Relaxed point defects in OsAsP (Pmn21)

Each is one defect in a periodic cell, named by the atoms that it adds and removes. Nearby atoms may have rearranged, and its site needn't be the most stable one. Unless it was free, the lattice is the bulk crystal's, which may come from another functional.

One interstitial P atom (As16Os16P17, charge +2, atomic moments summing to 0.8 μB), loosely relaxed in r2SCAN:
49
Lattice="5.9772 -5.2703 -6.0547 5.9772 5.2703 -6.0547 5.9772 -5.2703 6.0547" pbc="T T T"
Os 10.255 -1.201 -9.141
P 8.898 0.457 -8.264
P 11.954 -0.273 -7.719
As 7.485 3.037 -6.873
As 7.458 -2.162 -6.818
As 10.425 -2.152 -6.788
As 13.481 -2.152 -6.788
Os 8.958 -4.036 -6.081
Os 11.953 -4.003 -6.092
Os 14.947 -4.036 -6.082
Os 8.971 1.239 -6.07
Os 5.974 -4.112 -6.038
P 7.668 -5.762 -5.376
P 16.239 -5.763 -5.376
P 10.509 -5.663 -5.244
P 13.399 -5.664 -5.245
P 7.469 -0.374 -5.238
P 10.417 -0.391 -5.184
As 5.98 -2.836 -3.93
P 5.976 -5.059 -3.793
As 8.983 -3.088 -3.787
As 11.958 -3.082 -3.802
As 14.934 -3.088 -3.787
As 9.014 2.167 -3.787
As 5.978 2.252 -3.765
Os 7.677 -6.469 -3.086
Os 10.503 -6.466 -3.036
Os 13.408 -6.468 -3.036
Os 4.474 -1.196 -3.038
Os 7.49 -1.197 -3.039
Os 10.455 -1.227 -3.04
P 9.033 -4.813 -2.21
P 11.955 -4.829 -2.203
P 2.985 0.434 -2.216
P 8.975 0.433 -2.217
P 5.981 0.466 -2.228
As 10.47 -7.431 -0.763
As 4.513 -2.181 -0.763
As 7.437 -2.182 -0.764
As 10.442 -2.233 -0.819
Os 8.956 -4.032 -0.017
Os 11.952 -4.006 -0.017
Os 5.975 -4.076 0.053
P 10.46 -5.644 0.817
P 7.512 -5.661 0.871
As 5.977 -3.086 2.305
As 8.918 -3.104 2.267
Os 7.486 -6.497 3.015
P 5.98 -4.891 3.832

One interstitial P atom (As16Os16P17, charge +4, atomic moments summing to 0.9 μB), relaxed in r2SCAN:
49
Lattice="5.9772 -5.2703 -6.0547 5.9772 5.2703 -6.0547 5.9772 -5.2703 6.0547" pbc="T T T"
Os 10.358 -1.203 -9.111
P 8.911 0.437 -8.255
As 7.482 3.016 -6.883
As 7.485 -2.157 -6.814
As 10.434 -2.165 -6.775
As 13.475 -2.165 -6.775
Os 8.967 -4.029 -6.077
Os 11.955 -4.017 -6.072
Os 14.943 -4.028 -6.077
Os 8.976 1.232 -6.062
Os 5.976 -4.086 -6.035
P 7.69 -5.781 -5.392
P 16.22 -5.782 -5.392
P 10.509 -5.668 -5.222
P 13.403 -5.668 -5.223
P 7.489 -0.385 -5.231
P 10.431 -0.401 -5.194
P 5.977 -5.066 -3.942
As 5.976 -2.782 -3.944
As 8.979 -3.097 -3.78
As 11.955 -3.093 -3.789
As 14.93 -3.097 -3.78
As 5.978 2.154 -3.77
As 8.998 2.164 -3.786
Os 7.575 -6.472 -3.056
Os 10.477 -6.481 -3.031
Os 13.433 -6.482 -3.031
Os 4.465 -1.211 -3.025
Os 7.488 -1.211 -3.025
Os 10.454 -1.23 -3.036
P 9.02 -4.832 -2.2
P 11.954 -4.849 -2.202
P 2.98 0.434 -2.217
P 5.976 0.431 -2.195
P 8.972 0.433 -2.217
P 5.976 -5.203 -1.812
As 10.446 -7.426 -0.759
As 10.45 -2.255 -0.829
As 4.489 -2.16 -0.74
As 7.466 -2.16 -0.74
Os 5.978 -4.053 0.04
Os 8.957 -4.038 -0.007
Os 11.955 -4.029 -0.004
P 10.445 -5.655 0.824
P 7.503 -5.671 0.861
As 5.977 -3.089 2.317
As 8.934 -3.107 2.269
Os 7.477 -6.5 3.019
P 5.976 -4.887 3.827

Os in place of one As atom (As15Os17P16, charge +1), loosely relaxed in r2SCAN:
48
Lattice="5.9772 -5.2703 -6.0547 5.9772 5.2703 -6.0547 5.9772 -5.2703 6.0547" pbc="T T T"
Os 10.434 -1.264 -9.083
P 8.977 0.377 -8.249
As 7.5 -2.153 -6.815
As 10.458 -2.177 -6.803
As 13.446 -2.176 -6.803
As 7.462 3.094 -6.827
Os 8.943 -4.058 -6.062
Os 14.961 -4.056 -6.061
Os 11.952 -4.043 -6.062
Os 8.972 1.235 -6.072
Os 5.973 -3.948 -5.914
P 7.492 -5.711 -5.228
P 10.463 -5.673 -5.227
P 13.444 -5.672 -5.228
P 16.413 -5.71 -5.228
P 7.482 -0.38 -5.248
P 10.462 -0.406 -5.242
As 8.848 -3.162 -3.774
As 15.056 -3.161 -3.774
As 11.953 -3.101 -3.778
As 5.975 2.163 -3.784
As 8.968 2.159 -3.786
Os 5.973 -3.116 -3.705
Os 4.458 -1.195 -3.056
Os 7.492 -1.195 -3.056
Os 7.492 -6.534 -3.03
Os 10.456 -6.509 -3.033
Os 13.447 -6.508 -3.034
Os 10.445 -1.238 -3.044
P 5.973 -4.865 -2.259
P 8.949 -4.893 -2.194
P 11.951 -4.866 -2.217
P 2.974 0.413 -2.193
P 5.975 0.436 -2.226
P 8.977 0.414 -2.194
As 10.427 -7.424 -0.759
As 10.467 -2.176 -0.772
As 4.47 -2.149 -0.741
As 7.482 -2.148 -0.742
Os 5.977 -4.029 -0.026
Os 8.958 -4.035 -0.017
Os 11.954 -4.046 -0.021
P 7.471 -5.677 0.812
P 10.45 -5.65 0.807
As 5.975 -3.112 2.289
As 8.959 -3.111 2.269
Os 7.481 -6.507 3.01
P 5.976 -4.904 3.823

Os in place of one As atom (As15Os17P16, charge +3), loosely relaxed in r2SCAN:
48
Lattice="5.9772 -5.2703 -6.0547 5.9772 5.2703 -6.0547 5.9772 -5.2703 6.0547" pbc="T T T"
Os 10.508 -1.089 -9.125
P 8.912 0.392 -8.195
As 13.458 -2.163 -6.787
As 7.485 -2.142 -6.82
As 10.463 -2.146 -6.799
As 7.469 3.108 -6.795
Os 14.963 -4.054 -6.074
Os 8.947 -4.032 -6.063
Os 11.948 -4.034 -6.064
Os 5.998 -4.002 -5.993
Os 8.956 1.225 -6.046
P 13.434 -5.685 -5.254
P 16.409 -5.731 -5.322
P 7.519 -5.692 -5.22
P 10.457 -5.668 -5.231
P 7.439 -0.418 -5.214
P 10.447 -0.394 -5.215
Os 5.38 -3.55 -3.758
As 8.888 -3.108 -3.77
As 11.891 -3.1 -3.784
As 14.869 -3.1 -3.762
As 5.985 2.193 -3.784
As 8.956 2.153 -3.767
Os 13.46 -6.485 -3.051
Os 4.525 -1.252 -3.054
Os 7.488 -6.511 -3.018
Os 10.452 -6.498 -3.035
Os 7.416 -1.283 -3.043
Os 10.451 -1.222 -3.034
P 8.975 -4.862 -2.192
P 11.94 -4.859 -2.202
P 3.002 0.418 -2.205
P 5.931 0.408 -2.21
P 8.908 0.364 -2.227
P 6.098 -4.911 -2.065
As 10.438 -7.41 -0.772
As 7.459 -2.176 -0.757
As 10.468 -2.213 -0.796
As 4.471 -2.171 -0.732
Os 5.989 -4.053 0.031
Os 8.982 -4.027 0.004
Os 11.955 -4.036 -0.006
P 7.49 -5.668 0.845
P 10.474 -5.674 0.808
As 5.971 -3.097 2.312
As 8.988 -3.057 2.276
Os 7.48 -6.481 3.035
P 5.964 -4.875 3.83

Os in place of one As atom (As15Os17P16, charge -1, atomic moments summing to 1.9 μB), loosely relaxed in r2SCAN:
48
Lattice="5.9772 -5.2703 -6.0547 5.9772 5.2703 -6.0547 5.9772 -5.2703 6.0547" pbc="T T T"
Os 10.425 -1.268 -9.087
P 8.982 0.386 -8.254
As 7.478 -2.161 -6.804
As 10.451 -2.182 -6.805
As 13.452 -2.181 -6.804
As 7.472 3.093 -6.829
Os 8.943 -4.051 -6.065
Os 11.952 -4.036 -6.056
Os 14.961 -4.05 -6.065
Os 8.974 1.233 -6.071
P 7.477 -5.701 -5.238
P 10.457 -5.663 -5.222
P 13.449 -5.663 -5.222
P 16.428 -5.7 -5.238
P 7.469 -0.388 -5.235
P 10.46 -0.413 -5.237
As 8.772 -3.144 -3.772
As 11.951 -3.101 -3.781
As 15.131 -3.144 -3.772
As 5.974 2.167 -3.781
As 8.972 2.16 -3.781
Os 5.975 -3.195 -3.693
Os 7.499 -6.538 -3.032
Os 10.453 -6.497 -3.031
Os 13.449 -6.497 -3.031
Os 4.463 -1.157 -3.032
Os 7.487 -1.156 -3.031
Os 10.457 -1.237 -3.045
P 5.973 -4.863 -2.221
P 8.942 -4.884 -2.2
P 11.95 -4.856 -2.22
P 2.967 0.413 -2.204
P 5.974 0.435 -2.222
P 8.981 0.414 -2.204
As 10.46 -2.177 -0.774
As 10.449 -7.431 -0.749
As 4.479 -2.147 -0.741
As 7.476 -2.146 -0.742
Os 11.951 -9.313 -0.002
Os 5.978 -4.042 -0.005
Os 8.96 -4.037 -0.018
Os 11.956 -4.038 -0.022
P 7.475 -5.683 0.817
P 10.466 -5.658 0.82
As 5.975 -3.105 2.289
As 8.954 -3.111 2.274
Os 7.467 -6.508 3.009
P 5.975 -4.898 3.826

Os in place of one As atom (As15Os17P16, charge -3), loosely relaxed in r2SCAN:
48
Lattice="5.9772 -5.2703 -6.0547 5.9772 5.2703 -6.0547 5.9772 -5.2703 6.0547" pbc="T T T"
Os 10.401 -1.285 -9.081
P 8.976 0.389 -8.257
As 7.449 -2.171 -6.793
As 10.422 -2.191 -6.796
As 13.454 -2.191 -6.796
As 7.461 3.087 -6.839
Os 8.918 -4.062 -6.075
Os 14.959 -4.061 -6.074
Os 8.959 1.231 -6.069
Os 11.938 -4.022 -6.037
P 7.453 -5.707 -5.245
P 10.435 -5.651 -5.21
P 13.444 -5.651 -5.209
P 16.425 -5.707 -5.245
P 7.433 -0.387 -5.215
P 10.439 -0.423 -5.223
As 8.553 -3.185 -3.789
As 15.32 -3.183 -3.789
As 11.936 -3.104 -3.767
As 8.966 2.146 -3.769
As 5.961 2.184 -3.786
Os 5.96 -3.261 -3.637
Os 7.497 -6.556 -3.027
Os 10.437 -6.493 -3.025
Os 13.439 -6.492 -3.025
Os 10.478 -1.227 -3.041
Os 4.538 -1.112 -3.005
Os 7.384 -1.112 -3.004
P 5.959 -4.882 -2.178
P 8.922 -4.882 -2.203
P 11.937 -4.848 -2.223
P 2.95 0.385 -2.221
P 8.971 0.385 -2.221
P 5.961 0.491 -2.197
As 10.437 -2.183 -0.785
As 10.45 -7.442 -0.739
As 4.476 -2.142 -0.73
As 7.446 -2.142 -0.731
Os 11.938 -9.362 -0.062
Os 5.961 -4.062 0.015
Os 8.941 -4.041 -0.015
Os 11.938 -4.032 -0.025
P 7.463 -5.693 0.831
P 10.47 -5.659 0.839
As 5.961 -3.106 2.296
As 8.933 -3.124 2.286
Os 7.422 -6.499 3.013
P 5.961 -4.904 3.829

Os in place of one As atom (As15Os17P16, charge +2, atomic moments summing to 0.9 μB), loosely relaxed in r2SCAN:
48
Lattice="5.9772 -5.2703 -6.0547 5.9772 5.2703 -6.0547 5.9772 -5.2703 6.0547" pbc="T T T"
Os 10.505 -1.095 -9.123
P 8.907 0.405 -8.21
As 7.487 -2.153 -6.821
As 13.455 -2.168 -6.791
As 10.462 -2.148 -6.801
As 7.468 3.109 -6.799
Os 14.95 -4.054 -6.071
Os 8.959 -4.037 -6.067
Os 11.948 -4.033 -6.07
Os 5.989 -4.011 -6.025
Os 8.956 1.227 -6.045
P 16.41 -5.723 -5.317
P 7.512 -5.681 -5.226
P 10.458 -5.667 -5.229
P 13.434 -5.681 -5.245
P 7.44 -0.423 -5.216
P 10.444 -0.398 -5.214
Os 5.43 -3.54 -3.751
As 8.871 -3.106 -3.778
As 11.912 -3.097 -3.785
As 5.985 2.194 -3.786
As 8.956 2.153 -3.766
As 14.91 -3.105 -3.749
Os 7.486 -6.509 -3.022
Os 10.449 -6.497 -3.033
Os 13.457 -6.494 -3.043
Os 7.41 -1.288 -3.037
Os 4.529 -1.23 -3.045
Os 10.441 -1.226 -3.033
P 8.97 -4.858 -2.196
P 11.942 -4.856 -2.208
P 2.991 0.411 -2.209
P 5.938 0.414 -2.21
P 8.907 0.365 -2.218
P 6.096 -4.909 -2.065
As 10.434 -7.414 -0.768
As 10.464 -2.212 -0.795
As 4.476 -2.169 -0.731
As 7.458 -2.174 -0.75
Os 5.988 -4.055 0.036
Os 8.979 -4.029 0.005
Os 11.956 -4.033 -0.005
P 7.488 -5.672 0.844
P 10.476 -5.674 0.813
As 5.969 -3.099 2.313
As 8.982 -3.066 2.277
Os 7.459 -6.484 3.03
P 5.964 -4.879 3.831

Os in place of one As atom (As15Os17P16, charge +4, atomic moments summing to 1 μB), loosely relaxed in r2SCAN:
48
Lattice="5.9772 -5.2703 -6.0547 5.9772 5.2703 -6.0547 5.9772 -5.2703 6.0547" pbc="T T T"
Os 10.511 -1.087 -9.126
P 8.919 0.391 -8.2
As 7.486 -2.158 -6.829
As 13.461 -2.158 -6.788
As 10.463 -2.144 -6.801
As 7.472 3.113 -6.798
Os 14.947 -4.06 -6.078
Os 8.955 -4.033 -6.066
Os 11.954 -4.024 -6.06
Os 5.996 -4.011 -5.998
Os 8.954 1.225 -6.046
P 16.403 -5.729 -5.322
P 7.524 -5.693 -5.221
P 10.463 -5.658 -5.22
P 13.43 -5.673 -5.245
P 7.443 -0.414 -5.248
P 10.443 -0.398 -5.217
As 8.876 -3.111 -3.776
As 11.891 -3.095 -3.778
As 14.914 -3.087 -3.772
As 5.989 2.209 -3.797
As 8.948 2.151 -3.767
Os 5.428 -3.557 -3.748
Os 13.46 -6.485 -3.054
Os 7.29 -1.337 -3.06
Os 7.491 -6.51 -3.02
Os 10.451 -6.5 -3.031
Os 4.58 -1.24 -3.045
Os 10.423 -1.223 -3.033
P 8.972 -4.862 -2.195
P 11.938 -4.86 -2.205
P 3.006 0.42 -2.207
P 8.892 0.359 -2.228
P 5.933 0.454 -2.206
P 6.105 -4.924 -2.051
As 10.439 -7.421 -0.772
As 10.466 -2.208 -0.796
As 4.47 -2.169 -0.703
As 7.466 -2.182 -0.719
Os 5.988 -4.057 0.035
Os 8.983 -4.025 0.003
Os 11.958 -4.033 -0.007
P 7.492 -5.672 0.844
P 10.473 -5.666 0.792
As 5.969 -3.102 2.317
As 8.992 -3.056 2.277
Os 7.484 -6.485 3.034
P 5.96 -4.882 3.83

Os in place of one As atom (As15Os17P16, charge -2, atomic moments summing to 0.9 μB), loosely relaxed in r2SCAN:
48
Lattice="5.9772 -5.2703 -6.0547 5.9772 5.2703 -6.0547 5.9772 -5.2703 6.0547" pbc="T T T"
Os 10.404 -1.284 -9.079
P 8.975 0.383 -8.249
As 7.457 -2.167 -6.797
As 10.426 -2.189 -6.793
As 13.449 -2.189 -6.794
As 7.458 3.087 -6.835
Os 8.917 -4.059 -6.058
Os 14.958 -4.057 -6.057
Os 8.957 1.23 -6.068
Os 11.937 -4.026 -6.04
P 7.462 -5.716 -5.238
P 10.439 -5.658 -5.213
P 13.438 -5.657 -5.212
P 16.415 -5.714 -5.237
P 7.437 -0.385 -5.225
P 10.441 -0.418 -5.226
As 8.633 -3.156 -3.757
As 15.235 -3.153 -3.757
As 11.936 -3.103 -3.772
As 8.963 2.143 -3.768
As 5.961 2.178 -3.787
Os 5.968 -3.279 -3.701
Os 7.495 -6.555 -3.025
Os 10.439 -6.497 -3.026
Os 13.439 -6.496 -3.026
Os 10.471 -1.226 -3.038
Os 4.525 -1.128 -3.021
Os 7.395 -1.124 -3.018
P 5.96 -4.885 -2.2
P 8.925 -4.889 -2.195
P 11.938 -4.855 -2.223
P 2.959 0.385 -2.202
P 8.964 0.384 -2.202
P 5.96 0.481 -2.205
As 10.44 -2.182 -0.78
As 10.442 -7.439 -0.744
As 4.475 -2.146 -0.737
As 7.446 -2.144 -0.737
Os 11.937 -9.341 -0.026
Os 5.96 -4.056 0.003
Os 8.941 -4.041 -0.014
Os 11.937 -4.032 -0.027
P 7.46 -5.688 0.827
P 10.464 -5.656 0.828
As 5.961 -3.104 2.288
As 8.937 -3.126 2.287
Os 7.434 -6.498 3.015
P 5.963 -4.895 3.817

Os in place of one P atom (As16Os17P15, charge +1), loosely relaxed in r2SCAN:
48
Lattice="5.9772 -5.2703 -6.0547 5.9772 5.2703 -6.0547 5.9772 -5.2703 6.0547" pbc="T T T"
Os 10.387 -1.289 -9.082
P 8.999 0.449 -8.252
As 7.466 -2.17 -6.799
As 10.442 -2.195 -6.792
As 13.46 -2.194 -6.791
As 7.467 3.088 -6.809
Os 8.954 -4.051 -6.052
Os 11.952 -4.036 -6.05
Os 14.951 -4.048 -6.051
Os 8.981 1.232 -6.061
P 7.485 -5.707 -5.247
P 10.464 -5.665 -5.209
P 13.443 -5.664 -5.208
P 16.419 -5.708 -5.247
P 7.475 -0.398 -5.229
P 10.427 -0.424 -5.212
As 8.956 -3.082 -3.775
As 11.95 -3.1 -3.765
As 14.945 -3.081 -3.775
As 5.974 -3.034 -3.788
As 5.975 2.139 -3.752
As 8.99 2.157 -3.792
Os 7.538 -6.556 -3.026
Os 10.456 -6.48 -3.02
Os 13.448 -6.478 -3.019
Os 4.452 -1.197 -3.036
Os 7.496 -1.198 -3.037
Os 10.455 -1.226 -3.031
Os 5.972 -4.831 -2.302
P 11.951 -4.854 -2.192
P 8.93 -4.822 -2.196
P 2.966 0.416 -2.194
P 5.973 0.417 -2.194
P 8.978 0.417 -2.193
As 10.459 -2.183 -0.754
As 10.461 -7.439 -0.744
As 4.468 -2.145 -0.742
As 7.481 -2.145 -0.742
Os 5.976 -4.109 -0.082
Os 11.952 -9.335 -0.004
Os 8.946 -4.039 -0.007
Os 11.952 -4.041 -0.004
P 7.501 -5.695 0.841
P 10.454 -5.668 0.826
As 5.975 -3.068 2.303
As 8.934 -3.115 2.263
Os 7.467 -6.498 3.023
P 5.972 -4.857 3.847

Os in place of one P atom (As16Os17P15, charge +3), loosely relaxed in r2SCAN:
48
Lattice="5.9772 -5.2703 -6.0547 5.9772 5.2703 -6.0547 5.9772 -5.2703 6.0547" pbc="T T T"
Os 10.462 -1.262 -9.082
P 8.892 0.41 -8.255
As 7.486 -2.169 -6.817
As 10.464 -2.189 -6.786
As 13.4 -2.148 -6.823
As 7.447 3.108 -6.781
Os 8.975 -4.056 -6.063
Os 11.959 -4.048 -6.054
Os 14.939 -4.03 -6.071
Os 9 1.243 -6.063
P 16.427 -5.686 -5.264
P 7.454 -5.668 -5.224
P 13.449 -5.68 -5.232
P 10.463 -5.621 -5.174
P 7.49 -0.398 -5.234
P 10.433 -0.436 -5.196
As 6.124 -2.997 -3.954
As 8.985 -3.11 -3.767
As 11.943 -3.111 -3.767
As 14.899 -3.088 -3.825
As 5.933 2.16 -3.768
As 8.898 2.234 -3.759
Os 10.439 -6.486 -3.024
Os 13.456 -6.496 -3.031
Os 7.409 -6.435 -3.033
Os 4.517 -1.328 -2.995
Os 7.495 -1.2 -3.04
Os 10.447 -1.234 -3.029
P 8.907 -4.858 -2.185
P 11.913 -4.866 -2.185
Os 5.311 -4.378 -2.217
P 2.988 0.369 -2.197
P 5.988 0.39 -2.186
P 8.963 0.435 -2.213
As 10.43 -7.439 -0.761
As 10.451 -2.186 -0.752
As 7.503 -2.156 -0.749
As 4.457 -2.102 -0.657
Os 11.957 -9.304 -0.059
Os 5.983 -4.057 0
Os 8.93 -4.053 0.009
Os 11.949 -4.056 0.001
P 10.453 -5.695 0.826
P 7.48 -5.707 0.856
As 5.963 -3.08 2.321
As 8.966 -3.129 2.283
Os 7.469 -6.513 3.049
P 5.964 -4.863 3.829

Os in place of one P atom (As16Os17P15, charge +5), loosely relaxed in r2SCAN:
48
Lattice="5.9772 -5.2703 -6.0547 5.9772 5.2703 -6.0547 5.9772 -5.2703 6.0547" pbc="T T T"
Os 10.467 -1.246 -9.084
P 8.854 0.354 -8.204
As 7.484 -2.169 -6.815
As 10.485 -2.185 -6.785
As 13.407 -2.153 -6.825
As 7.449 3.107 -6.77
Os 8.98 -4.055 -6.07
Os 14.937 -4.044 -6.072
Os 9.018 1.238 -6.072
Os 11.974 -4.044 -6.045
P 16.421 -5.69 -5.271
P 7.464 -5.659 -5.233
P 13.436 -5.691 -5.243
P 10.467 -5.602 -5.178
P 7.486 -0.388 -5.227
P 10.462 -0.415 -5.193
As 14.917 -3.065 -3.851
As 6.145 -3.026 -3.947
As 8.99 -3.108 -3.769
As 11.942 -3.115 -3.76
As 5.934 2.171 -3.765
As 8.874 2.234 -3.76
Os 10.441 -6.502 -3.049
Os 13.452 -6.486 -3.039
Os 7.411 -6.431 -3.026
Os 4.525 -1.324 -3.007
Os 7.5 -1.201 -3.036
Os 10.447 -1.228 -3.044
P 8.908 -4.861 -2.195
P 11.889 -4.863 -2.182
Os 5.17 -4.289 -2.209
P 2.995 0.353 -2.197
P 5.99 0.393 -2.198
P 8.964 0.438 -2.223
As 10.423 -7.438 -0.76
As 10.443 -2.189 -0.751
As 7.506 -2.147 -0.754
As 4.474 -2.097 -0.664
Os 11.967 -9.305 -0.074
Os 6.063 -4.069 0.004
Os 8.891 -4.057 0.014
Os 11.943 -4.054 0.001
P 10.452 -5.689 0.821
P 7.503 -5.746 0.86
As 5.938 -3.072 2.342
As 8.968 -3.11 2.307
Os 7.481 -6.538 3.061
P 5.972 -4.903 3.838

Os in place of one P atom (As16Os17P15, charge -1, atomic moments summing to 1.9 μB), loosely relaxed in r2SCAN:
48
Lattice="5.9772 -5.2703 -6.0547 5.9772 5.2703 -6.0547 5.9772 -5.2703 6.0547" pbc="T T T"
Os 10.3 -1.308 -9.096
P 9.003 0.431 -8.26
As 7.457 -2.17 -6.796
As 10.44 -2.179 -6.805
As 13.461 -2.179 -6.806
As 7.476 3.088 -6.806
Os 8.951 -4.05 -6.055
Os 11.951 -4.028 -6.061
Os 14.95 -4.049 -6.054
Os 8.979 1.226 -6.061
P 7.501 -5.709 -5.231
P 10.469 -5.665 -5.213
P 13.435 -5.665 -5.213
P 16.403 -5.709 -5.23
P 7.471 -0.388 -5.224
P 10.44 -0.427 -5.219
As 8.956 -3.088 -3.772
As 11.952 -3.1 -3.771
As 14.948 -3.088 -3.772
As 5.975 -3.038 -3.812
As 9.01 2.144 -3.786
As 5.973 2.219 -3.749
Os 7.622 -6.577 -3.041
Os 10.478 -6.475 -3.019
Os 13.426 -6.474 -3.017
Os 4.455 -1.195 -3.036
Os 7.496 -1.195 -3.035
Os 10.454 -1.239 -3.029
Os 5.973 -4.805 -2.321
P 8.921 -4.84 -2.205
P 11.95 -4.847 -2.19
P 2.964 0.414 -2.198
P 5.974 0.441 -2.219
P 8.984 0.414 -2.198
As 10.467 -7.44 -0.742
As 4.484 -2.162 -0.741
As 7.465 -2.163 -0.741
As 10.451 -2.183 -0.75
Os 11.95 -9.346 -0.002
Os 5.974 -4.078 0.013
Os 8.948 -4.045 -0.008
Os 11.953 -4.027 -0.005
P 7.488 -5.697 0.834
P 10.458 -5.658 0.83
As 5.974 -3.09 2.307
As 8.912 -3.128 2.269
Os 7.473 -6.509 3.024
P 5.975 -4.875 3.855

Os in place of one P atom (As16Os17P15, charge -3), loosely relaxed in r2SCAN:
48
Lattice="5.9772 -5.2703 -6.0547 5.9772 5.2703 -6.0547 5.9772 -5.2703 6.0547" pbc="T T T"
Os 10.195 -1.282 -9.095
P 8.942 0.427 -8.264
As 7.442 -2.178 -6.789
As 10.432 -2.163 -6.82
As 13.472 -2.163 -6.82
As 7.482 3.095 -6.796
Os 8.953 -4.047 -6.056
Os 11.953 -4.011 -6.072
Os 14.953 -4.046 -6.057
Os 8.969 1.224 -6.067
Os 5.975 1.259 -6.053
Os 5.975 -4.09 -6.045
P 7.526 -5.703 -5.209
P 10.487 -5.664 -5.219
P 13.421 -5.663 -5.218
P 16.379 -5.703 -5.209
P 7.467 -0.381 -5.216
P 10.443 -0.428 -5.225
As 5.973 -3.113 -3.768
As 8.939 -3.089 -3.775
As 11.951 -3.093 -3.771
As 14.961 -3.09 -3.776
As 9.026 2.133 -3.785
As 5.975 2.318 -3.745
Os 7.731 -6.55 -3.04
Os 10.514 -6.477 -3.021
Os 13.388 -6.475 -3.019
Os 4.425 -1.185 -3.032
Os 7.52 -1.184 -3.032
Os 10.446 -1.237 -3.028
Os 5.973 -4.89 -2.356
P 8.984 -4.843 -2.208
P 11.95 -4.837 -2.184
P 2.961 0.417 -2.198
P 5.972 0.45 -2.248
P 8.983 0.417 -2.2
As 10.485 -7.448 -0.736
As 4.501 -2.171 -0.748
As 7.449 -2.171 -0.748
As 10.443 -2.176 -0.742
Os 5.975 -4.097 0.009
Os 8.958 -4.046 -0.011
P 7.486 -5.7 0.83
P 10.463 -5.652 0.838
As 5.975 -3.12 2.295
As 8.898 -3.137 2.272
Os 7.477 -6.507 3.026
P 5.973 -4.897 3.867

Os in place of one P atom (As16Os17P15, charge +2, atomic moments summing to 0.9 μB), loosely relaxed in r2SCAN:
48
Lattice="5.9772 -5.2703 -6.0547 5.9772 5.2703 -6.0547 5.9772 -5.2703 6.0547" pbc="T T T"
Os 10.444 -1.251 -9.073
P 8.977 0.441 -8.25
As 7.471 -2.17 -6.804
As 10.449 -2.193 -6.784
As 13.451 -2.193 -6.784
As 7.463 3.09 -6.808
Os 8.953 -4.052 -6.054
Os 14.947 -4.051 -6.054
Os 8.968 1.234 -6.06
Os 11.95 -4.043 -6.049
Os 5.974 1.226 -6.05
P 7.477 -5.697 -5.258
P 16.425 -5.697 -5.257
P 10.459 -5.671 -5.211
P 13.444 -5.67 -5.211
P 7.475 -0.405 -5.231
P 10.428 -0.423 -5.208
As 8.964 -3.083 -3.781
As 11.952 -3.105 -3.764
As 14.942 -3.082 -3.782
As 5.976 -3.008 -3.829
As 5.975 2.118 -3.768
As 8.978 2.151 -3.781
Os 7.481 -6.518 -3.018
Os 10.444 -6.493 -3.024
Os 13.459 -6.492 -3.023
Os 4.465 -1.206 -3.037
Os 7.488 -1.207 -3.037
Os 10.458 -1.229 -3.03
Os 5.973 -4.79 -2.285
P 11.95 -4.866 -2.198
P 8.949 -4.829 -2.195
P 2.973 0.409 -2.192
P 5.975 0.403 -2.183
P 8.976 0.41 -2.193
As 10.462 -2.18 -0.753
As 10.453 -7.44 -0.749
As 4.465 -2.147 -0.74
As 7.483 -2.148 -0.739
Os 5.975 -4.1 -0.056
Os 11.95 -9.325 -0.018
Os 8.956 -4.036 -0.005
P 7.499 -5.694 0.846
P 10.453 -5.675 0.824
As 5.974 -3.073 2.303
As 8.945 -3.119 2.275
Os 7.472 -6.501 3.025
P 5.975 -4.856 3.842

Os in place of one P atom (As16Os17P15, charge +4, atomic moments summing to 1 μB), loosely relaxed in r2SCAN:
48
Lattice="5.9772 -5.2703 -6.0547 5.9772 5.2703 -6.0547 5.9772 -5.2703 6.0547" pbc="T T T"
Os 10.509 -1.273 -9.085
P 8.93 0.403 -8.253
As 7.485 -2.164 -6.821
As 10.459 -2.194 -6.77
As 13.405 -2.158 -6.789
As 7.447 3.094 -6.788
Os 8.972 -4.058 -6.064
Os 11.955 -4.054 -6.052
Os 14.937 -4.03 -6.073
Os 8.991 1.247 -6.055
P 7.46 -5.663 -5.264
P 16.424 -5.687 -5.285
P 13.45 -5.682 -5.232
P 10.457 -5.626 -5.176
P 7.497 -0.404 -5.234
P 10.439 -0.421 -5.191
As 6.126 -2.982 -3.97
As 8.982 -3.107 -3.768
As 11.941 -3.114 -3.765
As 14.908 -3.091 -3.82
As 5.943 2.125 -3.771
As 8.885 2.233 -3.757
Os 10.408 -6.488 -3.024
Os 13.462 -6.495 -3.033
Os 7.273 -6.371 -3.006
Os 4.521 -1.334 -2.995
Os 7.5 -1.205 -3.039
Os 10.449 -1.231 -3.034
P 8.888 -4.851 -2.183
P 11.908 -4.872 -2.189
Os 5.363 -4.375 -2.225
P 2.992 0.368 -2.201
P 5.994 0.373 -2.175
P 8.959 0.435 -2.214
As 10.423 -7.432 -0.759
As 10.457 -2.192 -0.759
As 7.511 -2.154 -0.749
As 4.455 -2.106 -0.655
Os 11.954 -9.302 -0.06
Os 8.938 -4.051 0.015
Os 11.954 -4.066 -0.001
Os 5.986 -4.048 0.004
P 10.454 -5.696 0.83
P 7.485 -5.691 0.865
As 5.962 -3.074 2.321
As 8.974 -3.127 2.285
Os 7.47 -6.512 3.047
P 5.965 -4.863 3.825
